Relaxed structures from a DFT study of an O dangling bond (backed by one Si) near the interface of SiO2 on the polar faces of 4H-SiC

They can include metastable forms and reference structures, such as a clean host or a free molecule. Learned potentials proposed many of the starting structures, and made any amorphous part.

A periodic cell (C91H7O63Si120, net moment 1 μB), relaxed in r2SCAN:
281
Lattice="11.0972 0 0 -0.4268 11.089 0 -0.8096 0.6209 25.9901" pbc="T T T"
C 4.066 4.63 0.5
C 4.937 1.629 0.641
C 3.174 7.621 0.622
C 7.964 1.037 0.73
C 0.976 5.296 0.721
C 6.162 6.859 0.695
C 8.28 9.024 0.695
C 2.321 10.556 0.75
C 10.854 0.108 0.756
C 1.89 2.378 0.752
C 10.017 3.047 0.777
C 7.036 3.885 0.771
C 9.187 6.062 0.806
C 0.187 8.285 0.795
C 5.307 9.811 0.775
Si 3.63 2.893 1.228
Si 2.758 5.848 1.165
Si 6.599 2.171 1.343
Si 5.742 5.126 1.29
Si 7.858 7.317 1.346
Si 4.881 8.081 1.327
Si 1.899 8.814 1.336
Si 7.036 10.317 1.265
Si 1.463 0.657 1.372
Si 0.609 3.574 1.377
Si 8.741 4.313 1.383
Si -0.222 6.581 1.428
Si 9.987 9.495 1.371
Si 4.037 11.038 1.355
Si 9.636 1.361 1.488
C 2.753 5.839 3.12
C 6.597 2.147 3.23
C 3.623 2.894 3.156
C 5.731 5.108 3.19
C 7.878 7.315 3.228
C 4.881 8.068 3.211
C 1.908 8.802 3.225
C 7.037 10.308 3.185
C 4.037 11.032 3.235
C 1.471 0.665 3.253
C 9.605 1.384 3.323
C 0.621 3.605 3.256
C 8.739 4.353 3.256
C -0.219 6.568 3.282
C 10.003 9.518 3.252
Si 5.312 3.383 3.838
Si 2.343 4.122 3.816
Si 7.441 5.591 3.85
Si 4.451 6.337 3.819
Si 1.499 7.069 3.846
Si 6.594 8.567 3.832
Si 6.173 0.425 3.856
Si 3.187 1.175 3.851
Si 0.213 1.892 3.915
Si 8.301 2.629 3.885
Si 10.448 4.84 3.886
Si 9.585 7.801 3.883
Si 3.609 9.303 3.86
Si 0.622 10.023 3.875
Si 8.729 10.747 3.893
C 6.171 0.415 5.75
C 5.314 3.378 5.739
C 2.345 4.123 5.729
C 7.444 5.593 5.742
C 4.455 6.341 5.724
C 1.495 7.071 5.743
C 6.592 8.563 5.732
C 3.186 1.17 5.755
C 0.203 1.895 5.79
C 8.299 2.629 5.766
C 10.445 4.847 5.766
C 9.586 7.805 5.766
C 3.609 9.302 5.755
C 0.623 10.027 5.77
C 8.726 10.752 5.774
Si 1.483 0.667 6.402
Si 9.581 1.393 6.385
Si 6.587 2.136 6.376
Si 3.614 2.891 6.384
Si 0.641 3.627 6.38
Si 8.729 4.359 6.371
Si 5.731 5.109 6.359
Si 2.764 5.842 6.38
Si -0.215 6.576 6.37
Si 7.866 7.325 6.362
Si 4.886 8.065 6.37
Si 1.909 8.796 6.388
Si 10.012 9.53 6.397
Si 7.017 10.276 6.394
Si 4.038 11.024 6.388
C 8.732 4.358 8.248
C 5.727 5.112 8.243
C -0.212 6.583 8.247
C 7.863 7.333 8.238
C 1.48 0.671 8.291
C 9.578 1.392 8.257
C 6.582 2.127 8.259
C 3.614 2.886 8.284
C 0.645 3.629 8.258
C 2.76 5.842 8.28
C 4.887 8.064 8.266
C 1.908 8.798 8.279
C 10.012 9.536 8.282
C 7.015 10.28 8.286
C 4.035 11.021 8.286
Si 6.993 3.859 8.84
Si 9.163 6.115 8.83
Si 7.875 0.919 8.917
Si 4.883 1.653 8.941
Si 1.91 2.402 8.927
Si 10.04 3.107 8.854
Si 4.034 4.609 8.92
Si 1.053 5.347 8.913
Si 6.165 6.832 8.891
Si 3.188 7.567 8.92
Si 0.199 8.302 8.905
Si 8.297 9.047 8.906
Si 5.309 9.785 8.924
Si 2.332 10.524 8.919
Si -0.663 11.267 8.911
C 10.05 3.097 10.715
C 6.984 3.85 10.692
C 9.161 6.122 10.68
C 7.877 0.924 10.828
C 1.906 2.411 10.834
C 4.037 4.611 10.828
C 1.051 5.346 10.823
C 6.165 6.832 10.79
C 3.191 7.571 10.828
C 0.193 8.298 10.796
C 8.296 9.047 10.801
C 5.308 9.786 10.83
C 2.325 10.526 10.809
C -0.669 11.276 10.803
C 4.879 1.652 10.871
Si 8.732 4.356 11.11
Si 1.47 0.678 11.419
Si 5.77 5.094 11.397
Si -0.258 6.564 11.405
Si 7.881 7.301 11.396
Si 1.894 8.803 11.431
Si 10.013 9.546 11.406
Si 7.02 10.281 11.446
Si 9.586 1.428 11.46
Si 6.605 2.165 11.456
Si 3.599 2.902 11.507
Si 0.603 3.625 11.464
Si 2.763 5.846 11.463
Si 4.9 8.062 11.471
Si 4.019 11 11.488
C 8.737 4.341 12.834
C 1.472 0.681 13.275
C 5.813 5.082 13.279
C -0.287 6.537 13.308
C 7.899 7.273 13.294
C 1.873 8.801 13.309
C 10.014 9.562 13.276
C 7.019 10.28 13.334
C 9.581 1.456 13.436
C 6.618 2.178 13.391
C 0.563 3.631 13.417
C 2.781 5.861 13.37
C 4.917 8.057 13.416
C 4.015 10.984 13.413
C 3.58 2.921 13.47
Si 7.634 5.44 13.809
Si 8.355 2.881 13.892
Si 10.194 4.796 13.862
Si 4.552 6.3 13.934
Si 1.418 7.076 13.91
Si 9.595 7.819 13.858
Si 0.613 10.054 13.907
Si 8.727 10.783 13.941
Si 6.168 0.427 13.967
Si 3.153 1.15 13.982
Si 0.22 1.881 14.011
Si 5.345 3.412 13.97
Si 6.66 8.528 13.974
Si 3.553 9.219 14.044
Si 2.246 4.196 14.053
C 8.716 4.411 15.158
H 1.258 7.144 15.358
O 9.537 7.949 15.491
O 6.069 0.422 15.586
O 2.938 1.036 15.612
O 5.509 3.62 15.605
O 4.793 6.163 15.566
O 6.987 8.564 15.61
O 0.653 10.231 15.553
O 8.725 10.523 15.574
O 0.418 1.686 15.66
O 2.007 4.479 15.673
O 3.327 8.942 15.663
Si 8.486 9.012 16.14
Si 1.495 0.576 16.244
H 8.699 4.452 16.244
Si 5.191 4.912 16.529
Si 6.242 0.731 17.143
Si 2.407 5.128 17.111
O 2.446 6.745 17.111
Si 3.083 8.242 17.121
O 7.482 1.767 17.299
O 3.892 4.573 17.431
O 4.915 1.449 17.746
O 6.294 5.27 17.653
O 8.761 8.96 17.709
O 4.551 8.172 17.788
O 1.236 11.511 17.843
O 6.102 10.395 17.873
O 10.051 1.423 18.015
O 2.098 9.101 18.079
O 1.51 4.571 18.339
Si 8.616 2.137 18.379
O 8.775 3.749 18.496
Si 5.592 9.053 18.638
O 8.972 6.472 18.684
Si 8.405 7.977 18.936
Si 1.488 10.329 18.943
O 6.792 8.048 19.048
Si 4.578 2.203 19.145
Si 5.911 5.022 19.249
O 3.018 2.593 19.282
O 5.521 3.465 19.411
Si 8.74 5.063 19.462
Si 1.9 3.686 19.655
H 4.87 5.918 19.741
O 0.069 10.024 19.653
O 8.198 1.412 19.766
O 4.866 9.541 19.983
O 7.268 5.197 20.119
O 0.55 2.967 20.201
O 2.516 10.664 20.175
O 4.991 1.148 20.29
O 9.064 8.573 20.274
O 9.839 4.854 20.62
Si 4.07 10.752 20.671
Si -0.992 9.679 20.819
O 2.447 4.636 20.882
Si 8.685 1.15 21.291
Si -0.494 3.587 21.289
O 9.263 10.969 21.325
O 9.529 2.47 21.717
O 1.062 6.687 21.75
O -0.213 9.016 22.074
O 7.354 0.931 22.201
Si 1.663 5.238 22.175
O 4.53 10.656 22.224
O 0.422 4.206 22.495
Si 0.207 7.625 22.756
Si 5.627 11.518 23.065
O 9.973 6.787 23.195
O 2.54 5.505 23.508
O 5.224 1.566 23.824
O 1.152 7.904 24.046
O 8.837 4.456 24.092
O 4.12 3.697 24.221
O 9.764 2.027 24.309
O 5.088 5.987 24.307
O 3.942 8.18 24.265
O 6.682 8.244 24.274
O 2.388 10.11 24.327
O 8.717 10.37 24.328
O 6.172 10.653 24.302
O 0.004 11.239 24.325
O 2.628 1.58 24.36
Si 9.595 5.873 24.467
Si 3.687 5.173 24.607
Si 4.081 2.201 24.747
Si 5.327 7.51 24.817
Si 2.447 8.556 24.763
Si 7.323 9.667 24.833
Si 1.504 11.316 24.898
Si 9.637 11.623 24.883
Si 8.8 3.119 25.041
O 7.446 2.14 25.32
O -0.089 5.66 25.28
O 8.553 6.761 25.347
H 0.998 3.01 25.646
H 6.258 4.494 25.667
H -0.643 8.859 25.69
H 4.465 10.443 25.673

A periodic cell (C91H7O63Si120, charge +1), relaxed in r2SCAN:
281
Lattice="11.0972 0 0 -0.4268 11.089 0 -0.8096 0.6209 25.9901" pbc="T T T"
C 4.059 4.632 0.494
C 4.931 1.631 0.637
C 3.17 7.623 0.614
C 7.961 1.04 0.72
C 1.884 2.381 0.747
C 0.967 5.295 0.708
C 6.159 6.861 0.689
C 8.277 9.025 0.691
C 2.317 10.559 0.745
C 10.851 0.109 0.751
C 10.011 3.047 0.773
C 7.03 3.886 0.766
C 9.186 6.061 0.794
C 0.185 8.287 0.79
C 5.302 9.814 0.771
Si 3.624 2.898 1.22
Si 2.754 5.855 1.156
Si 6.59 2.173 1.335
Si 5.734 5.129 1.28
Si 7.85 7.325 1.339
Si 4.875 8.084 1.318
Si 1.897 8.819 1.329
Si 7.03 10.32 1.254
Si 4.03 11.042 1.348
Si 1.457 0.659 1.365
Si 0.6 3.575 1.371
Si 8.735 4.313 1.376
Si -0.226 6.59 1.425
Si 9.981 9.5 1.364
Si 9.633 1.362 1.482
C 2.749 5.84 3.115
C 1.468 0.667 3.249
C 6.595 2.148 3.225
C 3.619 2.895 3.153
C 5.728 5.109 3.185
C 7.877 7.315 3.223
C 4.878 8.069 3.206
C 1.905 8.803 3.221
C 10.001 9.519 3.249
C 7.035 10.309 3.18
C 4.034 11.033 3.231
C 9.602 1.385 3.32
C 0.618 3.607 3.252
C 8.735 4.354 3.251
C -0.221 6.569 3.277
Si 3.183 1.177 3.847
Si 5.307 3.385 3.832
Si 2.339 4.125 3.812
Si 7.436 5.592 3.845
Si 4.447 6.34 3.814
Si 1.498 7.073 3.842
Si 6.589 8.571 3.826
Si 6.169 0.427 3.852
Si 0.209 1.894 3.911
Si 8.297 2.631 3.88
Si 10.443 4.842 3.882
Si 9.58 7.805 3.88
Si 3.606 9.306 3.856
Si 0.619 10.026 3.871
Si 8.725 10.75 3.889
C 6.17 0.414 5.747
C 5.313 3.378 5.736
C 2.344 4.124 5.727
C 7.442 5.594 5.738
C 4.454 6.341 5.721
C 1.494 7.072 5.74
C 6.59 8.563 5.728
C 3.185 1.171 5.753
C 0.202 1.895 5.788
C 8.297 2.63 5.763
C 10.443 4.848 5.762
C 9.585 7.806 5.763
C 3.608 9.302 5.753
C 0.623 10.028 5.768
C 8.725 10.753 5.772
Si 1.484 0.666 6.4
Si 9.58 1.394 6.383
Si 6.587 2.135 6.374
Si 3.614 2.89 6.382
Si 0.64 3.626 6.377
Si 8.729 4.359 6.368
Si 5.731 5.108 6.356
Si 2.764 5.841 6.378
Si -0.214 6.576 6.368
Si 7.866 7.325 6.359
Si 4.886 8.064 6.367
Si 1.909 8.796 6.386
Si 10.013 9.53 6.395
Si 7.017 10.275 6.392
Si 4.038 11.024 6.387
C 8.731 4.359 8.246
C 5.726 5.113 8.241
C -0.212 6.583 8.245
C 7.862 7.334 8.235
C 1.48 0.672 8.29
C 9.577 1.393 8.257
C 6.581 2.127 8.258
C 3.614 2.887 8.283
C 0.645 3.63 8.258
C 2.76 5.844 8.277
C 4.886 8.065 8.264
C 1.908 8.798 8.278
C 10.012 9.537 8.28
C 7.014 10.28 8.284
C 4.035 11.022 8.285
Si 6.993 3.857 8.841
Si 9.165 6.115 8.83
Si 7.876 0.917 8.921
Si 4.884 1.651 8.945
Si 1.912 2.401 8.929
Si 10.04 3.107 8.856
Si 4.035 4.608 8.923
Si 1.056 5.348 8.915
Si 6.165 6.831 8.892
Si 3.19 7.566 8.922
Si 0.201 8.301 8.907
Si 8.299 9.046 8.908
Si 5.31 9.783 8.927
Si 2.334 10.522 8.921
Si -0.661 11.266 8.913
C 10.052 3.097 10.718
C 6.982 3.85 10.691
C 9.162 6.123 10.677
C 7.878 0.925 10.828
C 1.908 2.413 10.832
C 4.037 4.612 10.828
C 1.052 5.348 10.822
C 6.165 6.833 10.788
C 3.192 7.572 10.828
C 0.193 8.299 10.796
C 8.295 9.047 10.8
C 5.308 9.787 10.83
C 2.328 10.526 10.807
C -0.669 11.278 10.801
C 4.879 1.653 10.873
Si 8.724 4.363 11.114
Si 1.469 0.681 11.424
Si 5.767 5.098 11.404
Si -0.26 6.566 11.412
Si 7.878 7.305 11.402
Si 1.892 8.807 11.441
Si 10.011 9.549 11.413
Si 9.584 1.43 11.472
Si 6.604 2.168 11.468
Si 3.598 2.905 11.519
Si 0.602 3.63 11.472
Si 2.761 5.85 11.472
Si 4.898 8.066 11.481
Si 7.017 10.284 11.456
Si 4.018 11.003 11.5
C 8.746 4.332 12.836
C 1.479 0.678 13.27
C 5.82 5.078 13.278
C -0.284 6.535 13.309
C 7.904 7.268 13.292
C 1.875 8.801 13.313
C 10.017 9.56 13.277
C 7.022 10.278 13.337
C 9.587 1.452 13.436
C 6.623 2.175 13.395
C 0.569 3.632 13.409
C 2.786 5.861 13.373
C 4.921 8.055 13.417
C 4.019 10.981 13.417
C 3.584 2.921 13.475
Si 7.637 5.439 13.821
Si 8.357 2.881 13.911
Si 10.195 4.796 13.873
Si 4.556 6.3 13.947
Si 1.418 7.078 13.922
Si 9.596 7.82 13.868
Si 0.611 10.06 13.923
Si 6.168 0.428 13.991
Si 3.154 1.149 14
Si 0.227 1.886 14.018
Si 5.348 3.413 13.985
Si 6.663 8.529 13.986
Si 8.728 10.781 13.956
Si 2.244 4.199 14.068
Si 3.553 9.219 14.062
C 8.717 4.412 15.164
H 1.253 7.146 15.368
O 9.54 7.946 15.493
O 6.066 0.422 15.598
O 2.94 1.026 15.619
O 0.448 1.706 15.642
O 5.521 3.624 15.608
O 4.808 6.16 15.568
O 6.993 8.556 15.611
O 0.644 10.245 15.559
O 8.728 10.513 15.577
O 1.992 4.485 15.674
O 3.325 8.931 15.667
H 8.702 4.442 16.25
Si 8.49 9.007 16.159
Si 1.488 0.589 16.27
Si 5.195 4.91 16.547
Si 2.4 5.124 17.123
O 2.447 6.74 17.101
Si 3.083 8.237 17.139
Si 6.281 0.732 17.165
O 7.534 1.736 17.288
O 3.884 4.562 17.419
O 6.293 5.271 17.664
O 8.765 8.944 17.719
O 4.951 1.452 17.765
O 4.552 8.167 17.795
O 6.115 10.374 17.863
O 1.261 11.51 17.854
O 10.101 1.444 18.006
O 2.091 9.095 18.08
O 1.508 4.567 18.348
Si 8.707 2.092 18.371
O 8.781 3.737 18.482
Si 5.601 9.046 18.644
O 8.979 6.456 18.676
Si 8.409 7.952 18.945
O 6.794 8.031 19.048
Si 1.485 10.322 18.954
Si 4.59 2.204 19.16
O 3.025 2.59 19.274
Si 5.926 5.026 19.271
O 5.508 3.48 19.433
Si 8.753 5.035 19.448
Si 1.903 3.674 19.66
O 0.069 10.006 19.651
O 8.11 1.478 19.778
H 4.888 5.933 19.752
O 4.877 9.545 19.985
O 7.287 5.196 20.126
O 0.566 2.949 20.218
O 2.517 10.646 20.185
O 4.978 1.15 20.314
O 9.066 8.551 20.281
O 9.851 4.843 20.614
Si 4.069 10.747 20.676
Si 10.086 9.687 20.806
O 2.445 4.637 20.883
Si 8.656 1.164 21.255
Si -0.496 3.572 21.285
O 9.227 10.969 21.29
O 9.534 2.455 21.726
O 1.057 6.696 21.747
O -0.231 9.036 22.077
O 7.356 0.928 22.223
Si 1.649 5.24 22.165
O 4.527 10.644 22.232
O 0.412 4.21 22.499
Si 0.197 7.642 22.738
Si 5.626 11.514 23.059
O 9.967 6.799 23.189
O 2.526 5.511 23.507
O 5.219 1.557 23.832
O 1.139 7.916 24.041
O 8.823 4.464 24.096
O 4.12 3.7 24.221
O 9.766 2.033 24.314
O 5.085 5.987 24.307
O 3.939 8.181 24.261
O 6.687 8.238 24.275
O 2.394 10.118 24.328
O 8.713 10.37 24.328
O 6.159 10.65 24.312
O 0 11.235 24.324
O 2.615 1.59 24.362
Si 9.59 5.878 24.448
Si 3.679 5.176 24.589
Si 4.075 2.201 24.735
Si 2.441 8.559 24.746
Si 5.323 7.512 24.804
Si 7.318 9.668 24.822
Si 1.5 11.32 24.887
Si 9.633 11.624 24.869
Si 8.795 3.121 25.03
O 7.442 2.139 25.32
O -0.098 5.671 25.28
O 8.561 6.771 25.349
H 0.993 3.014 25.642
H 6.251 4.493 25.661
H -0.644 8.86 25.685
H 4.461 10.445 25.668

A periodic cell (C91H7O63Si120, net moment 1 μB), relaxed in HSE06:
281
Lattice="11.0972 0 0 -0.4268 11.089 0 -0.8096 0.6209 25.9901" pbc="T T T"
C 4.063 4.63 0.512
C 3.171 7.621 0.637
C 7.967 1.044 0.743
C 4.939 1.63 0.658
C 0.973 5.296 0.732
C 6.158 6.86 0.713
C 8.276 9.029 0.712
C 10.854 0.111 0.779
C 1.891 2.378 0.771
C 10.018 3.049 0.802
C 7.036 3.888 0.789
C 9.188 6.065 0.813
C 0.186 8.287 0.814
C 5.309 9.814 0.79
C 2.321 10.558 0.771
Si 3.632 2.894 1.243
Si 2.755 5.848 1.18
Si 5.739 5.126 1.303
Si 4.879 8.083 1.341
Si 7.037 10.325 1.282
Si 1.463 0.659 1.393
Si 6.601 2.173 1.363
Si 0.611 3.576 1.397
Si 8.74 4.317 1.4
Si -0.223 6.581 1.445
Si 7.857 7.319 1.357
Si 1.898 8.816 1.354
Si 9.985 9.497 1.388
Si 4.038 11.04 1.372
Si 9.636 1.362 1.51
C 2.754 5.84 3.13
C 6.597 2.149 3.245
C 3.624 2.895 3.168
C 5.73 5.109 3.201
C 7.879 7.317 3.238
C 4.88 8.07 3.223
C 1.908 8.803 3.239
C 7.037 10.311 3.198
C 4.038 11.034 3.248
C 1.472 0.665 3.269
C 9.605 1.385 3.342
C 0.623 3.606 3.272
C 8.739 4.355 3.27
C -0.218 6.569 3.296
C 10.002 9.519 3.266
Si 5.312 3.385 3.849
Si 2.345 4.123 3.827
Si 4.451 6.339 3.828
Si 6.594 8.569 3.839
Si 6.174 0.426 3.867
Si 3.188 1.176 3.862
Si 0.214 1.893 3.928
Si 8.301 2.631 3.896
Si 10.448 4.841 3.898
Si 7.44 5.592 3.858
Si 1.5 7.069 3.856
Si 9.584 7.801 3.893
Si 3.61 9.305 3.871
Si 0.622 10.023 3.886
Si 8.729 10.748 3.905
C 5.315 3.379 5.746
C 2.347 4.123 5.735
C 7.444 5.594 5.747
C 4.456 6.341 5.729
C 1.497 7.071 5.749
C 6.592 8.564 5.736
C 6.172 0.414 5.756
C 3.187 1.171 5.762
C 0.204 1.895 5.799
C 8.299 2.63 5.773
C 10.446 4.847 5.773
C 9.587 7.805 5.772
C 3.61 9.302 5.762
C 0.624 10.027 5.777
C 8.726 10.752 5.782
Si 1.485 0.666 6.406
Si 9.581 1.393 6.388
Si 6.588 2.135 6.379
Si 3.616 2.891 6.389
Si 0.644 3.627 6.382
Si 8.73 4.359 6.374
Si 5.731 5.11 6.361
Si 2.766 5.842 6.384
Si -0.213 6.577 6.372
Si 7.866 7.326 6.363
Si 4.887 8.065 6.372
Si 1.91 8.796 6.391
Si 10.013 9.529 6.401
Si 7.017 10.275 6.398
Si 4.039 11.024 6.393
C 8.733 4.357 8.249
C 5.728 5.112 8.242
C -0.209 6.582 8.245
C 7.864 7.333 8.236
C 1.482 0.67 8.292
C 9.579 1.39 8.257
C 6.583 2.126 8.259
C 3.616 2.885 8.285
C 0.648 3.628 8.257
C 2.762 5.842 8.279
C 4.889 8.064 8.265
C 1.91 8.797 8.279
C 10.014 9.535 8.282
C 7.016 10.279 8.287
C 4.037 11.021 8.287
Si 10.043 3.105 8.848
Si 6.993 3.858 8.834
Si 9.165 6.115 8.823
Si 7.877 0.918 8.915
Si 4.884 1.652 8.941
Si 1.913 2.401 8.925
Si 4.036 4.608 8.918
Si 1.056 5.346 8.91
Si 6.166 6.831 8.888
Si 3.191 7.566 8.917
Si 0.201 8.301 8.901
Si 8.299 9.046 8.902
Si 5.31 9.784 8.922
Si 2.334 10.522 8.917
Si -0.662 11.266 8.908
C 10.055 3.094 10.705
C 6.984 3.848 10.682
C 9.165 6.121 10.669
C 7.88 0.923 10.822
C 1.909 2.41 10.827
C 4.04 4.609 10.821
C 1.054 5.343 10.816
C 6.167 6.83 10.782
C 3.194 7.569 10.82
C 0.196 8.296 10.789
C 8.297 9.045 10.794
C 5.31 9.784 10.824
C 2.329 10.524 10.802
C -0.667 11.275 10.796
C 4.881 1.65 10.867
Si 8.734 4.354 11.087
Si 1.473 0.676 11.407
Si 6.607 2.164 11.448
Si 5.773 5.092 11.386
Si -0.255 6.561 11.394
Si 7.884 7.299 11.384
Si 1.897 8.8 11.42
Si 10.015 9.543 11.393
Si 7.022 10.28 11.436
Si 9.589 1.426 11.452
Si 3.601 2.901 11.5
Si 0.605 3.622 11.455
Si 2.766 5.843 11.452
Si 4.902 8.06 11.462
Si 4.022 10.998 11.481
C 8.74 4.338 12.809
C 1.475 0.679 13.259
C 5.819 5.08 13.264
C -0.284 6.531 13.292
C 7.902 7.268 13.277
C 1.877 8.798 13.295
C 10.017 9.558 13.26
C 7.021 10.279 13.322
C 9.583 1.453 13.422
C 6.622 2.177 13.377
C 0.565 3.629 13.402
C 2.786 5.859 13.354
C 4.92 8.055 13.402
C 4.019 10.981 13.405
C 3.582 2.92 13.459
Si 10.195 4.791 13.838
Si 7.64 5.435 13.785
Si 9.598 7.814 13.838
Si 8.359 2.88 13.868
Si 4.556 6.297 13.916
Si 1.422 7.071 13.891
Si 0.616 10.052 13.888
Si 8.731 10.777 13.924
Si 6.172 0.428 13.957
Si 3.154 1.147 13.968
Si 0.224 1.877 13.994
Si 5.348 3.413 13.954
Si 2.247 4.196 14.037
Si 6.666 8.525 13.954
Si 3.555 9.215 14.032
C 8.721 4.407 15.124
H 1.262 7.136 15.339
O 4.796 6.159 15.545
O 9.542 7.939 15.468
O 0.655 10.228 15.53
O 6.079 0.436 15.575
O 2.937 1.028 15.595
O 0.423 1.679 15.637
O 5.513 3.624 15.585
O 6.995 8.556 15.585
O 3.327 8.934 15.649
O 8.731 10.509 15.553
O 2.003 4.486 15.654
Si 8.491 8.999 16.114
Si 1.495 0.569 16.22
H 8.708 4.446 16.209
Si 5.188 4.91 16.509
Si 6.233 0.737 17.134
Si 2.405 5.132 17.09
O 2.444 6.747 17.09
Si 3.075 8.243 17.108
O 7.48 1.757 17.313
O 3.887 4.574 17.405
O 6.281 5.265 17.641
O 4.912 1.464 17.732
O 8.756 8.941 17.683
O 4.533 8.187 17.793
O 1.226 11.495 17.819
O 6.076 10.4 17.863
O 10.049 1.458 18.011
O 2.079 9.092 18.061
O 1.516 4.584 18.326
Si 8.602 2.147 18.39
O 8.754 3.757 18.489
Si 5.582 9.061 18.635
O 8.961 6.471 18.694
Si 8.397 7.978 18.922
Si 1.483 10.321 18.927
O 6.787 8.06 19.034
Si 4.565 2.209 19.131
Si 5.892 5.025 19.234
O 3.006 2.6 19.268
O 5.499 3.473 19.406
Si 8.719 5.062 19.465
Si 1.898 3.701 19.642
H 4.852 5.926 19.72
O 0.075 10.026 19.658
O 8.206 1.426 19.778
O 4.876 9.547 19.989
O 7.244 5.2 20.109
O 2.521 10.654 20.149
O 0.546 2.989 20.182
O 4.975 1.152 20.27
O 9.06 8.582 20.251
O 9.806 4.835 20.628
Si 4.067 10.758 20.661
Si -0.994 9.672 20.814
O 2.446 4.644 20.871
Si 8.691 1.146 21.295
Si -0.495 3.584 21.283
O 9.256 10.957 21.32
O 9.556 2.448 21.727
O 1.066 6.682 21.762
O -0.227 8.995 22.066
O 7.356 0.934 22.203
Si 1.669 5.232 22.172
O 4.526 10.681 22.213
O 0.427 4.202 22.48
Si 0.209 7.618 22.764
Si 5.628 11.525 23.064
O 9.984 6.778 23.22
O 2.545 5.483 23.508
O 5.229 1.565 23.838
O 1.158 7.909 24.047
O 8.838 4.457 24.126
O 4.133 3.696 24.244
O 9.756 2.028 24.335
O 5.079 5.994 24.324
O 3.939 8.186 24.286
O 6.679 8.246 24.303
O 2.379 10.113 24.348
O 6.174 10.65 24.293
O 2.635 1.579 24.382
O 8.716 10.376 24.358
O 0.003 11.253 24.351
Si 9.598 5.871 24.492
Si 3.687 5.169 24.618
Si 4.088 2.2 24.764
Si 5.32 7.514 24.838
Si 2.444 8.56 24.779
Si 7.319 9.673 24.849
Si 1.503 11.322 24.92
Si 9.636 11.628 24.909
Si 8.8 3.119 25.07
O -0.092 5.664 25.312
O 7.449 2.143 25.357
O 8.56 6.76 25.371
H 0.998 3.008 25.668
H 6.256 4.495 25.685
H -0.644 8.863 25.71
H 4.47 10.446 25.688
